Relaxed surfaces of Mg6ZnVO8 (P4/mmm)

Miller indices refer to the conventional cell with roughly a = 4.3 Å, c = 8.6 Å. A slab's termination, or an adsorbate's site, needn't be the most stable one. Unless it was free, the lattice is the bulk crystal's, which may come from another functional.

A (001) slab (24 Mg, 32 O, 4 V and 4 Zn atoms), relaxed in r2SCAN+U with the first 32 atoms held:
64
Lattice="5.9911 0 0 0 5.9911 0 0 0 29.3537" pbc="T T F"
O 0 0 11.482
O 2.996 0 11.462
Mg 1.498 1.498 11.497
Mg 4.493 1.498 11.497
O 0 2.996 11.462
O 2.996 2.996 11.482
Mg 1.498 4.493 11.497
Mg 4.493 4.493 11.497
Zn 0 0 13.617
V 2.996 0 13.617
O 1.498 1.498 13.617
O 4.493 1.498 13.617
V 0 2.996 13.617
Zn 2.996 2.996 13.617
O 1.498 4.493 13.617
O 4.493 4.493 13.617
Mg 1.498 1.498 15.737
Mg 4.493 1.498 15.737
Mg 1.498 4.493 15.737
Mg 4.493 4.493 15.737
O 0 0 15.752
O 2.996 0 15.771
O 0 2.996 15.771
O 2.996 2.996 15.752
Mg 0 0 17.845
Mg 2.996 0 17.845
O 1.498 1.498 17.845
O 4.493 1.498 17.845
Mg 0 2.996 17.845
Mg 2.996 2.996 17.845
O 1.498 4.493 17.845
O 4.493 4.493 17.845
O 0 0 7.273
O 2.996 0 7.272
Mg 1.498 1.498 7.317
Mg 4.493 1.498 7.317
O 0 2.996 7.272
O 2.996 2.996 7.273
Mg 1.498 4.493 7.317
Mg 4.493 4.493 7.317
Mg 0 0 9.382
Mg 2.996 0 9.382
O 1.498 1.498 9.393
O 4.493 1.498 9.393
Mg 0 2.996 9.382
Mg 2.996 2.996 9.382
O 1.498 4.493 9.393
O 4.493 4.493 9.393
O 0 0 19.918
O 2.996 0 19.939
O 0 2.996 19.939
O 2.996 2.996 19.918
Mg 1.498 1.498 19.956
Mg 4.493 1.498 19.956
Mg 1.498 4.493 19.956
Mg 4.493 4.493 19.956
Zn 0 0 22.021
Zn 2.996 2.996 22.021
V 2.996 0 22.084
O 1.498 1.498 22.056
O 4.493 1.498 22.056
V 0 2.996 22.084
O 1.498 4.493 22.056
O 4.493 4.493 22.056

A (100) slab (36 Mg, 48 O, 6 V and 6 Zn atoms), relaxed in r2SCAN+U with the first 32 atoms held:
96
Lattice="8.4567 0 0 0 8.4727 0 0 0 25.1509" pbc="T T F"
O 0 0 11.516
Mg 2.109 0 11.516
O 4.228 0 11.516
Mg 6.348 0 11.516
Mg 0 2.118 11.516
O 2.074 2.118 11.516
V 4.228 2.118 11.516
O 6.383 2.118 11.516
O 0 4.236 11.516
Mg 2.109 4.236 11.516
O 4.228 4.236 11.516
Mg 6.348 4.236 11.516
Mg 0 6.355 11.516
O 2.074 6.355 11.516
V 4.228 6.355 11.516
O 6.383 6.355 11.516
Mg 0 0 13.635
O 2.094 0 13.635
Zn 4.228 0 13.635
O 6.363 0 13.635
O 0 2.118 13.635
Mg 2.109 2.118 13.635
O 4.228 2.118 13.635
Mg 6.348 2.118 13.635
Mg 0 4.236 13.635
O 2.094 4.236 13.635
Zn 4.228 4.236 13.635
O 6.363 4.236 13.635
O 0 6.355 13.635
Mg 2.109 6.355 13.635
O 4.228 6.355 13.635
Mg 6.348 6.355 13.635
O 4.228 0 7.226
V 4.228 2.118 7.239
O 4.228 4.236 7.226
V 4.228 6.355 7.239
O 0 0 7.303
Mg 2.095 0 7.337
Mg 6.362 0 7.337
Mg 0 2.118 7.347
O 2.062 2.118 7.295
O 6.395 2.118 7.295
O 0 4.236 7.303
Mg 2.095 4.236 7.337
Mg 6.362 4.236 7.337
Mg 0 6.355 7.347
O 2.062 6.355 7.295
O 6.395 6.355 7.295
Mg 0 0 9.416
O 2.098 0 9.416
Zn 4.228 0 9.358
O 6.359 0 9.416
O 0 2.118 9.425
Mg 2.113 2.118 9.403
O 4.228 2.118 9.358
Mg 6.343 2.118 9.403
Mg 0 4.236 9.416
O 2.098 4.236 9.416
Zn 4.228 4.236 9.358
O 6.359 4.236 9.416
O 0 6.355 9.425
Mg 2.113 6.355 9.403
O 4.228 6.355 9.358
Mg 6.343 6.355 9.403
O 0 0 15.741
Mg 2.117 0 15.748
Mg 6.34 0 15.748
Mg 0 2.118 15.747
O 2.078 2.118 15.745
O 6.379 2.118 15.745
O 0 4.236 15.741
Mg 2.117 4.236 15.748
Mg 6.34 4.236 15.748
Mg 0 6.355 15.747
O 2.078 6.355 15.745
O 6.379 6.355 15.745
O 4.228 0 15.75
V 4.228 2.118 15.774
O 4.228 4.236 15.75
V 4.228 6.355 15.774
Mg 0 0 17.818
Mg 2.117 2.118 17.838
Mg 6.34 2.118 17.838
Mg 0 4.236 17.818
Mg 2.117 6.355 17.838
Mg 6.34 6.355 17.838
O 2.108 0 17.863
Zn 4.228 0 17.881
O 6.349 0 17.863
O 0 2.118 17.874
O 2.108 4.236 17.863
Zn 4.228 4.236 17.881
O 6.349 4.236 17.863
O 0 6.355 17.874
O 4.228 2.118 17.952
O 4.228 6.355 17.952
